Relaxed point defects in Y3BiO6 (R-3)

Each is one defect in a periodic cell, named by the atoms that it adds and removes. Nearby atoms may have rearranged, and its site needn't be the most stable one. Unless it was free, the lattice is the bulk crystal's, which may come from another functional.

Ag in place of one Bi atom (AgBi5O36Y18, charge -4), loosely relaxed in r2SCAN:
60
Lattice="4.8427 -8.3878 0 -4.8427 -8.3878 0 0 0 -11.4816" pbc="T T T"
Bi -4.827 -8.394 -11.39
O -1.174 -12.872 -10.653
O 2.053 -11.358 -10.659
O -0.882 -9.327 -10.665
Y 0.924 -7.826 -10.096
Y -2.399 -5.28 -10.078
Y 1.476 -3.671 -10.073
O 3.152 -8.166 -9.838
O -3.805 -7.038 -9.793
O 0.655 -1.577 -9.786
Bi 0.001 -11.181 -9.515
O -1.051 -6.951 -9.332
O 1.703 -5.832 -9.319
O -0.647 -4.002 -9.326
Y -0.929 -14.562 -8.998
Y 3.389 -10.299 -9.001
Y -2.455 -8.689 -8.991
O 0.848 -13.067 -8.428
O -2.048 -10.972 -8.417
O 1.211 -9.496 -8.43
Bi 0 -5.595 -7.715
O -0.967 -14.786 -6.868
O 3.599 -10.211 -6.871
O -2.633 -8.549 -6.859
O 0.672 -7.223 -6.283
O -1.748 -5.36 -6.28
O 1.077 -4.196 -6.286
Y 0.843 -13.484 -6.217
Y -2.41 -10.766 -6.206
Y 1.568 -9.306 -6.214
O -1.098 -12.499 -5.383
O 1.691 -11.481 -5.401
O -0.589 -9.572 -5.38
Y -1.458 -7.434 -5.272
Y 2.328 -5.93 -5.274
Y -0.871 -3.402 -5.281
Ag 4.837 -8.381 -5.029
O 2.577 -8.183 -4.536
O -3.532 -6.535 -4.539
O 0.941 -2.062 -4.544
Bi 0.009 -11.188 -3.844
O -1.305 -7.492 -3.026
O 2.33 -5.764 -3.031
O -1.02 -3.507 -3.039
Bi 0.007 -5.587 -2.813
O -1.667 -10.901 -2.258
Y 2.492 -8.089 -2.33
Y -3.407 -6.503 -2.336
Y 0.911 -2.191 -2.345
O 0.58 -12.771 -2.232
O 1.079 -9.889 -2.224
O 3.79 -9.73 -1.452
O -3.15 -8.637 -1.478
O -0.638 -15.196 -1.434
Y -1.508 -13.035 -1.372
Y 2.357 -11.562 -1.374
Y -0.854 -8.954 -1.38
O 0.977 -7.668 -0.75
O -2.311 -5.406 -0.733
O 1.32 -3.676 -0.727

Ag in place of one Bi atom (AgBi5O36Y18, charge -3, atomic moments summing to 0.7 μB), loosely relaxed in r2SCAN:
60
Lattice="4.8427 -8.3878 0 -4.8427 -8.3878 0 0 0 -11.4816" pbc="T T T"
O -1.194 -12.912 -10.697
O 2.095 -11.353 -10.695
O -0.901 -9.295 -10.697
Y 0.917 -7.831 -10.068
Y -2.394 -5.27 -10.058
Y 1.48 -3.681 -10.06
O 3.085 -8.158 -9.85
O -3.763 -6.979 -9.832
O 0.681 -1.639 -9.837
Bi 0.002 -11.184 -9.541
O -1.044 -6.933 -9.275
O 1.69 -5.834 -9.256
O -0.636 -4.012 -9.257
Y -0.888 -14.646 -9.117
Y 3.443 -10.222 -9.116
Y -2.549 -8.68 -9.117
O 0.883 -13.009 -8.407
O -2.022 -11.029 -8.402
O 1.141 -9.503 -8.405
Bi -0.001 -5.597 -7.694
O -0.945 -14.743 -6.854
O 3.54 -10.227 -6.851
O -2.585 -8.584 -6.855
Y 0.896 -13.375 -6.204
Y -2.341 -10.87 -6.195
Y 1.441 -9.317 -6.2
O 0.616 -7.185 -6.109
O -1.689 -5.333 -6.115
O 1.065 -4.262 -6.113
Bi 0.003 -0.007 -6.092
O -1.066 -12.525 -5.331
O 1.693 -11.443 -5.332
O -0.631 -9.596 -5.303
Y -1.479 -7.457 -5.222
Y 2.354 -5.936 -5.232
Y -0.88 -3.381 -5.228
O 2.663 -8.193 -4.644
O -3.583 -6.595 -4.632
O 0.913 -1.978 -4.647
Bi 0.005 -11.193 -3.746
O 2.008 -5.751 -3.05
O -1.141 -7.254 -3.04
O -0.877 -3.783 -3.048
Y 2.525 -8.096 -2.398
Y -3.432 -6.534 -2.388
Y 0.897 -2.151 -2.4
O 0.644 -12.76 -2.172
O -1.69 -10.958 -2.209
O 1.032 -9.843 -2.187
Bi -0.002 -5.593 -1.887
O -0.676 -15.153 -1.711
O 3.768 -9.785 -1.721
O -3.101 -8.623 -1.699
Y -1.476 -13.112 -1.405
Y 2.405 -11.494 -1.403
Y -0.934 -8.947 -1.403
O 0.886 -7.5 -0.773
O -2.09 -5.404 -0.765
O 1.208 -3.865 -0.767
Ag -0.002 -0.004 -0.027

Ag in place of one Bi atom (AgBi5O36Y18, charge -2), loosely relaxed in r2SCAN:
60
Lattice="4.8427 -8.3878 0 -4.8427 -8.3878 0 0 0 -11.4816" pbc="T T T"
Bi 0.001 0 -11.464
O -1.197 -12.866 -10.7
O 2.052 -11.381 -10.699
O -0.86 -9.311 -10.698
Y 0.903 -7.81 -10.069
Y -2.372 -5.268 -10.066
Y 1.47 -3.701 -10.066
O 3.139 -8.158 -9.908
O -3.795 -7.03 -9.901
O 0.654 -1.588 -9.905
Bi 0 -11.184 -9.548
O -1.056 -6.943 -9.288
O 1.701 -5.834 -9.276
O -0.641 -4.001 -9.288
Y -0.914 -14.565 -9.031
Y 3.386 -10.285 -9.035
Y -2.47 -8.698 -9.034
O 0.891 -13.072 -8.448
O -2.083 -11.007 -8.444
O 1.193 -9.468 -8.447
Bi -0.002 -5.59 -7.643
O -0.935 -14.766 -6.896
O 3.57 -10.205 -6.9
O -2.631 -8.583 -6.895
Y 0.869 -13.47 -6.23
Y -2.415 -10.795 -6.225
Y 1.546 -9.29 -6.229
O 0.627 -7.178 -6.132
O -1.689 -5.341 -6.129
O 1.06 -4.257 -6.128
O -1.057 -12.508 -5.359
O 1.68 -11.439 -5.362
O -0.617 -9.604 -5.359
Y -1.523 -7.494 -5.282
Y 2.411 -5.957 -5.284
Y -0.887 -3.321 -5.28
Ag 0 -16.771 -5.058
O 2.609 -8.192 -4.567
O -3.556 -6.553 -4.563
O 0.941 -2.03 -4.568
Bi 0.004 -11.183 -3.854
O -1.196 -7.312 -3.039
O 2.091 -5.771 -3.04
O -0.894 -3.697 -3.037
Y 2.458 -8.065 -2.407
Y -3.369 -6.487 -2.407
Y 0.909 -2.227 -2.412
O 0.644 -12.777 -2.189
O -1.704 -10.943 -2.202
O 1.058 -9.829 -2.185
Bi 0 -5.592 -1.954
O -0.649 -15.188 -1.565
O 3.794 -9.742 -1.569
O -3.142 -8.621 -1.563
Y -1.467 -13.074 -1.413
Y 2.372 -11.504 -1.411
Y -0.905 -8.968 -1.409
O 0.861 -7.455 -0.781
O -2.046 -5.401 -0.78
O 1.189 -3.912 -0.78

Ag in place of one Bi atom (AgBi5O36Y18), loosely relaxed in r2SCAN:
60
Lattice="4.8427 -8.3878 0 -4.8427 -8.3878 0 0 0 -11.4816" pbc="T T T"
Bi 0 -0.002 -11.42
O -1.169 -12.872 -10.721
O 2.042 -11.354 -10.725
O -0.879 -9.331 -10.718
Y 0.919 -7.837 -10.069
Y -2.403 -5.268 -10.07
Y 1.486 -3.674 -10.067
O 3.161 -8.163 -9.887
O -3.811 -7.047 -9.888
O 0.648 -1.565 -9.883
Bi 0 -11.184 -9.535
O -1.05 -6.937 -9.306
O 1.695 -5.831 -9.296
O -0.64 -4.01 -9.315
Y -0.922 -14.541 -9.018
Y 3.371 -10.307 -9.025
Y -2.446 -8.701 -9.021
O 0.901 -13.066 -8.422
O -2.079 -11.014 -8.419
O 1.183 -9.467 -8.422
Bi 0 -5.588 -7.692
O -0.957 -14.661 -6.851
O 3.484 -10.284 -6.857
O -2.527 -8.616 -6.847
Y 0.879 -13.484 -6.201
Y -2.432 -10.795 -6.197
Y 1.553 -9.274 -6.2
O 0.607 -7.196 -6.13
O -1.694 -5.313 -6.121
O 1.088 -4.261 -6.116
Ag -0.001 -16.772 -5.282
Y 2.362 -5.972 -5.253
O -1.006 -12.464 -5.152
Y -1.511 -7.444 -5.249
Y -0.849 -3.355 -5.247
O 1.622 -11.418 -5.14
O -0.6 -9.666 -5.15
O 2.628 -8.16 -4.585
O -3.539 -6.584 -4.58
O 0.905 -2.024 -4.583
Bi 0.001 -11.182 -3.82
O -1.159 -7.215 -2.995
O 1.987 -5.788 -2.998
O -0.823 -3.783 -2.995
O 0.6 -12.68 -2.425
O -1.603 -10.957 -2.434
O 0.989 -9.914 -2.42
Y 2.485 -8.056 -2.433
Y -3.375 -6.515 -2.432
Y 0.888 -2.207 -2.435
Bi 0.001 -5.592 -1.849
O -0.641 -15.154 -1.598
O 3.756 -9.756 -1.614
O -3.115 -8.647 -1.598
Y -1.494 -13.092 -1.42
Y 2.399 -11.519 -1.423
Y -0.905 -8.936 -1.415
O 0.903 -7.628 -0.812
O -2.216 -5.35 -0.815
O 1.316 -3.791 -0.81

Ag in place of one Bi atom (AgBi5O36Y18, charge +2), loosely relaxed in r2SCAN:
60
Lattice="4.8427 -8.3878 0 -4.8427 -8.3878 0 0 0 -11.4816" pbc="T T T"
Bi 0 0 -11.465
O -1.283 -12.971 -10.675
O 2.193 -11.404 -10.674
O -0.91 -9.18 -10.672
Y 0.914 -7.858 -10.059
Y -2.418 -5.254 -10.052
Y 1.505 -3.666 -10.054
O 3.136 -8.132 -9.869
O -3.771 -7.034 -9.86
O 0.636 -1.602 -9.865
Bi -0.001 -11.182 -9.596
O -0.992 -6.865 -9.058
O -0.603 -4.092 -9.055
Y -0.898 -14.561 -9.001
Y 3.375 -10.275 -9.002
Y -2.474 -8.711 -9.001
O 1.605 -5.819 -9.046
O 0.847 -13.005 -8.457
O -2.004 -10.999 -8.453
O 1.16 -9.535 -8.456
Bi -0.003 -5.591 -7.67
O -0.917 -14.659 -6.829
O 3.467 -10.245 -6.831
O -2.551 -8.653 -6.824
O 0.594 -7.116 -6.316
O -1.621 -5.343 -6.317
O 1.026 -4.314 -6.32
Y 0.861 -13.456 -6.235
Y -2.399 -10.796 -6.225
Y 1.539 -9.305 -6.23
Ag -4.84 -8.385 -5.308
Y -1.52 -7.476 -5.257
Y 2.395 -5.963 -5.26
Y -0.872 -3.334 -5.255
O -1.026 -12.454 -5.154
O 1.616 -11.44 -5.155
O -0.585 -9.659 -5.157
O 2.567 -8.121 -4.641
O -3.474 -6.546 -4.635
O 0.908 -2.107 -4.636
Bi 0.001 -11.182 -3.8
O -1.163 -7.239 -3.016
O 2.006 -5.778 -3.018
O -0.845 -3.767 -3.015
O 0.604 -12.685 -2.42
O -1.607 -10.958 -2.427
O 0.993 -9.91 -2.415
Y 2.473 -8.057 -2.45
Y -3.368 -6.504 -2.448
Y 0.894 -2.22 -2.45
Bi 0 -5.593 -1.884
O -0.635 -15.171 -1.602
O 3.769 -9.741 -1.608
O -3.134 -8.646 -1.599
Y -1.505 -13.107 -1.414
Y 2.416 -11.521 -1.417
Y -0.913 -8.92 -1.412
O 0.91 -7.594 -0.798
O -2.192 -5.372 -0.795
O 1.281 -3.805 -0.792

Ag in place of one Bi atom (AgBi5O36Y18, charge +1, atomic moments summing to 0.9 μB), loosely relaxed in r2SCAN:
60
Lattice="4.8427 -8.3878 0 -4.8427 -8.3878 0 0 0 -11.4816" pbc="T T T"
Bi -0.001 -0.001 -11.431
O -1.224 -12.917 -10.7
O 2.115 -11.379 -10.701
O -0.891 -9.259 -10.698
Y 0.917 -7.854 -10.062
Y -2.418 -5.257 -10.06
Y 1.502 -3.667 -10.055
O 3.149 -8.144 -9.879
O -3.791 -7.042 -9.873
O 0.638 -1.586 -9.873
Bi 0 -11.184 -9.569
O -1.025 -6.904 -9.197
O 1.652 -5.826 -9.178
O -0.623 -4.048 -9.19
Y -0.911 -14.546 -9.005
Y 3.369 -10.292 -9.009
Y -2.457 -8.708 -9.009
O 0.874 -13.038 -8.437
O -2.042 -11.006 -8.435
O 1.173 -9.498 -8.436
Bi -0.003 -5.592 -7.683
O -0.945 -14.645 -6.842
O 3.467 -10.278 -6.845
O -2.52 -8.634 -6.84
Y 0.86 -13.472 -6.219
Y -2.414 -10.789 -6.215
Y 1.551 -9.294 -6.217
O 0.604 -7.166 -6.206
O -1.669 -5.328 -6.204
O 1.061 -4.28 -6.21
Y -1.518 -7.462 -5.254
Y 2.381 -5.966 -5.26
Y -0.863 -3.344 -5.254
O -1.021 -12.456 -5.149
O 1.617 -11.432 -5.143
O -0.59 -9.661 -5.148
Ag 0.001 -0.001 -5.029
O 2.602 -8.14 -4.61
O -3.514 -6.567 -4.604
O 0.908 -2.064 -4.607
Bi 0 -11.183 -3.806
O -1.164 -7.226 -3.003
O 1.997 -5.784 -3.005
O -0.834 -3.773 -3.003
O 0.603 -12.684 -2.423
O -1.608 -10.957 -2.432
O 0.992 -9.909 -2.419
Y 2.479 -8.054 -2.433
Y -3.372 -6.51 -2.432
Y 0.89 -2.214 -2.434
Bi 0 -5.591 -1.873
O -0.64 -15.16 -1.594
O 3.761 -9.749 -1.608
O -3.124 -8.646 -1.596
Y -1.496 -13.094 -1.419
Y 2.403 -11.518 -1.423
Y -0.908 -8.933 -1.417
O 0.904 -7.607 -0.805
O -2.202 -5.36 -0.804
O 1.296 -3.8 -0.798

Ag in place of one Bi atom (AgBi15O96Y48, charge -1, atomic moments summing to 0.9 μB), relaxed in r2SCAN:
160
Lattice="9.6854 5.5919 7.6544 -9.6854 5.5919 7.6544 0 -11.1838 7.6544" pbc="T T T"
Bi -4.795 2.779 3.838
Bi 4.83 2.784 3.84
O -0.948 2.036 4.547
O -1.169 -1.699 4.624
O 1.964 -0.195 4.64
Y 0.86 3.307 5.224
O 1.045 -4.265 5.337
Y 2.398 -2.44 5.255
Y -3.278 -0.881 5.25
O 3.128 3.008 5.388
O -4.169 1.202 5.452
Ag 0.001 0 5.741
O 4.17 -1.202 6.029
O -3.127 -3.008 6.093
O -1.045 4.265 6.145
Y 3.279 0.881 6.231
Y -2.397 2.44 6.226
Y -0.859 -3.307 6.258
O -1.963 0.196 6.841
O 0.948 -2.035 6.934
O 1.169 1.699 6.857
Bi -4.829 -2.784 7.642
Bi 4.795 -2.778 7.643
Bi 9.681 5.585 7.652
O -1.207 -7.267 8.427
O 2.069 -5.78 8.426
O -6.048 1.099 8.442
O 3.627 1.101 8.433
O -2.767 2.578 8.448
O 6.912 2.605 8.437
O -5.714 4.687 8.435
O 3.967 4.679 8.431
O -0.887 -3.699 8.468
Y -2.343 0.323 9.038
Y 1.452 1.889 9.04
Y 2.465 -8.064 9.069
Y -3.369 -6.486 9.069
Y 0.915 -2.219 9.075
Y 7.306 0.327 9.058
Y -8.215 1.894 9.076
Y -3.94 6.162 9.069
Y 5.754 6.157 9.055
O 1.055 -9.837 9.208
O -4.199 -4.382 9.245
O -3.779 -1.428 9.204
O 5.884 -1.431 9.223
O -9.04 4.001 9.219
O 0.644 4.002 9.236
O -1.699 5.823 9.212
O 7.987 5.814 9.216
O 3.157 -2.556 9.297
Bi 0 -5.592 9.568
Bi -4.842 2.796 9.568
Bi 4.843 2.796 9.568
O -3.157 -8.627 9.839
O 4.199 -6.802 9.891
O -1.055 -1.347 9.928
O -7.986 -0.231 9.924
O 1.699 -0.222 9.92
O -0.645 1.592 9.916
O 9.042 1.59 9.9
O -5.906 7.02 9.932
O 3.802 7.023 9.913
Y -0.915 -8.964 10.061
Y 3.37 -4.698 10.066
Y -2.465 -3.12 10.066
Y -5.744 -0.57 10.067
Y 3.932 -0.565 10.081
Y -1.47 3.698 10.059
Y 8.234 3.703 10.096
Y -7.342 5.269 10.098
Y 2.38 5.265 10.078
O 0.888 -7.484 10.667
O -2.068 -5.403 10.71
O 1.207 -3.917 10.708
O -3.971 0.905 10.701
O 5.719 0.913 10.704
O -6.918 3.014 10.687
O 2.774 2.987 10.699
O -3.637 4.493 10.694
O 6.059 4.491 10.702
Bi 0.005 0.007 11.483
Bi 9.659 -0.002 11.489
O 6.908 -2.979 12.25
O -6.046 -4.488 12.269
O 3.648 -4.495 12.265
O -2.772 -2.991 12.271
O -5.701 -0.906 12.266
O 3.982 -0.9 12.279
O -1.21 3.896 12.267
O 2.077 5.39 12.278
O -0.871 7.474 12.262
Y -2.374 -5.275 12.907
Y 7.304 -5.267 12.888
Y -8.22 -3.7 12.898
Y 1.47 -3.704 12.894
Y -3.941 0.587 12.902
Y 5.772 0.59 12.905
Y 2.48 3.118 12.897
Y -3.395 4.701 12.895
Y 0.912 8.96 12.891
O 3.159 8.61 13.034
O -3.777 -7.039 13.061
O 5.885 -7.034 13.064
O -9.04 -1.592 13.062
O 0.654 -1.589 13.068
O -1.703 0.246 13.075
O 7.995 0.254 13.092
O 1.06 1.358 13.084
O -4.223 6.801 13.059
Bi -4.842 -2.796 13.395
Bi 4.843 -2.796 13.395
Bi 0 5.592 13.395
O -7.982 -5.838 13.715
O 1.691 -5.845 13.698
O -0.645 -4 13.728
O 9.032 -4.002 13.722
O -5.908 1.447 13.729
O 3.801 1.443 13.727
O 4.224 4.384 13.732
O -1.059 9.826 13.707
O -3.159 2.574 13.756
Y -5.743 -6.179 13.889
Y 3.914 -6.182 13.885
Y -1.465 -1.892 13.892
Y 8.216 -1.888 13.896
Y -7.311 -0.316 13.883
Y 2.382 -0.325 13.901
Y -0.912 2.224 13.899
Y 3.395 6.483 13.896
Y -2.479 8.066 13.893
O -3.984 -4.686 14.524
O 5.704 -4.692 14.511
O -6.913 -2.601 14.519
O 2.777 -2.612 14.54
O -3.639 -1.104 14.521
O 6.038 -1.097 14.524
O 0.872 3.711 14.528
O -2.077 5.794 14.512
O 1.211 7.288 14.523
Bi 0.027 -5.589 15.301
O -1.2 -1.698 16.093
O 2.082 -0.197 16.104
O -0.861 1.877 16.089
Y 2.478 -2.479 16.747
Y -3.379 -0.903 16.717
Y 0.91 3.379 16.724
O -4.204 1.213 16.849
O 1.067 -4.231 16.947
O 3.149 3.039 16.899
Bi 0 0 17.222
O -3.149 -3.039 17.545
O -1.066 4.231 17.498
O 4.205 -1.213 17.596
Y -0.909 -3.378 17.72
Y 3.38 0.903 17.727
Y -2.478 2.479 17.697
O -2.082 0.197 18.341
O 0.862 -1.877 18.356
O 1.201 1.698 18.352
